Relaxed structures: Rh(001) on Al2O3(0001) (corundum structure)

The metal film is strained to fit the substrate, and the learned potential PET-MAD placed it. DFT then relaxed the substrate's upper half and the film's two nearest planes, with the rest of the film rigid.

The substrate's slab alone (40 Al and 60 O atoms), relaxed in r2SCAN+rVV10:
100
Lattice="0 8.2309 0 -11.8803 4.1154 0 0 0 26.2557" pbc="T T F"
Al -4.754 2.741 5.5
Al -0.002 2.741 5.5
Al -7.13 6.857 5.5
Al -2.378 6.857 5.5
Al -9.506 10.972 5.5
O -0.876 1.307 5.658
O -3.074 2.702 5.659
O -10.311 4.216 5.658
O -5.559 4.216 5.658
O -0.807 4.216 5.658
O -8.004 5.422 5.658
O -3.252 5.422 5.658
O -10.203 6.817 5.659
O -5.45 6.817 5.659
O -0.698 6.817 5.659
O -7.935 8.332 5.658
O -3.183 8.332 5.658
O -10.38 9.538 5.658
O -5.628 9.537 5.658
O -7.827 10.933 5.659
Al -7.13 4.114 6.536
Al -2.378 4.114 6.536
Al -9.506 8.229 6.536
Al -4.754 8.229 6.536
Al -0.002 8.229 6.536
Al -2.378 1.37 6.803
Al -9.506 5.486 6.803
Al -4.754 5.486 6.803
Al -0.002 5.486 6.803
Al -7.13 9.601 6.803
O -6.387 2.836 7.804
O -1.635 2.836 7.804
O -8.607 4.111 7.804
O -3.855 4.111 7.804
O -11.146 5.396 7.804
O -6.394 5.396 7.804
O -1.641 5.396 7.804
O -8.763 6.952 7.804
O -4.011 6.952 7.804
O -10.983 8.226 7.804
O -6.231 8.226 7.804
O -1.479 8.226 7.804
O -8.77 9.512 7.804
O -4.017 9.512 7.804
O -11.139 11.067 7.804
Al -4.752 2.744 8.661
Al 0 2.744 8.661
Al -7.128 6.859 8.661
Al -2.376 6.859 8.661
Al -9.504 10.975 8.661
Al 0 -0.001 9.115
Al -7.129 4.115 9.115
Al -2.377 4.115 9.115
Al -9.505 8.23 9.115
Al -4.753 8.23 9.115
O -0.735 1.46 9.988
O -3.274 2.749 9.988
O -10.249 4.021 9.988
O -5.497 4.021 9.988
O -0.745 4.021 9.988
O -7.863 5.575 9.988
O -3.111 5.575 9.988
O -10.402 6.864 9.988
O -5.65 6.864 9.988
O -0.898 6.864 9.988
O -7.873 8.136 9.988
O -3.121 8.136 9.988
O -10.239 9.69 9.988
O -5.487 9.69 9.988
O -8.026 10.98 9.988
Al -2.377 1.371 10.989
Al -9.505 5.486 10.989
Al -4.753 5.486 10.989
Al -0.001 5.486 10.989
Al -7.129 9.602 10.989
Al -4.753 2.743 11.26
Al -0.001 2.743 11.26
Al -7.129 6.858 11.26
Al -2.377 6.858 11.26
Al -9.505 10.973 11.26
O -3.878 1.434 12.133
O -6.324 2.639 12.133
O -1.572 2.639 12.133
O -8.81 4.155 12.133
O -4.058 4.155 12.133
O -11.006 5.549 12.133
O -6.254 5.549 12.133
O -1.502 5.549 12.133
O -8.7 6.754 12.133
O -3.948 6.754 12.133
O -11.186 8.27 12.133
O -6.434 8.27 12.133
O -1.681 8.27 12.133
O -8.63 9.665 12.133
O -11.076 10.87 12.133
Al -7.129 4.114 12.281
Al -2.377 4.114 12.281
Al -9.505 8.23 12.281
Al -4.753 8.23 12.281
Al -0.001 8.23 12.281

The strained film alone (60 Rh atoms), relaxed in r2SCAN+rVV10:
60
Lattice="0 8.2309 0 -11.8803 4.1154 0 0 0 26.2557" pbc="T T F"
Rh -1.351 0.723 14.391
Rh -4.519 2.37 14.391
Rh -2.143 3.193 14.391
Rh -7.687 4.016 14.391
Rh -5.311 4.839 14.391
Rh -10.855 5.662 14.391
Rh -2.935 5.662 14.391
Rh -8.479 6.485 14.391
Rh -0.559 6.485 14.391
Rh -6.103 7.308 14.391
Rh -11.647 8.131 14.391
Rh -3.727 8.131 14.391
Rh -9.271 8.954 14.391
Rh -6.895 9.777 14.391
Rh -10.063 11.424 14.391
Rh -2.939 1.544 16.34
Rh -0.563 2.367 16.34
Rh -6.107 3.191 16.34
Rh -3.731 4.014 16.34
Rh -9.275 4.837 16.34
Rh -1.355 4.837 16.34
Rh -6.899 5.66 16.34
Rh -4.523 6.483 16.34
Rh -10.067 7.306 16.34
Rh -2.147 7.306 16.34
Rh -7.691 8.129 16.34
Rh -5.315 8.952 16.34
Rh -10.859 9.775 16.34
Rh -8.483 10.598 16.34
Rh -11.651 12.245 16.34
Rh -1.356 0.721 18.322
Rh -4.524 2.367 18.322
Rh -2.148 3.191 18.322
Rh -7.692 4.014 18.322
Rh -5.316 4.837 18.322
Rh -10.861 5.66 18.322
Rh -2.94 5.66 18.322
Rh -8.484 6.483 18.322
Rh -0.564 6.483 18.322
Rh -6.108 7.306 18.322
Rh -11.653 8.129 18.322
Rh -3.732 8.129 18.322
Rh -9.277 8.952 18.322
Rh -6.9 9.775 18.322
Rh -10.069 11.421 18.322
Rh -2.94 1.544 20.216
Rh -0.564 2.367 20.216
Rh -6.108 3.19 20.216
Rh -3.732 4.014 20.216
Rh -9.277 4.837 20.216
Rh -1.356 4.837 20.216
Rh -6.9 5.66 20.216
Rh -4.524 6.483 20.216
Rh -10.069 7.306 20.216
Rh -2.148 7.306 20.216
Rh -7.692 8.129 20.216
Rh -5.316 8.952 20.216
Rh -10.861 9.775 20.216
Rh -8.485 10.598 20.216
Rh -11.653 12.245 20.216
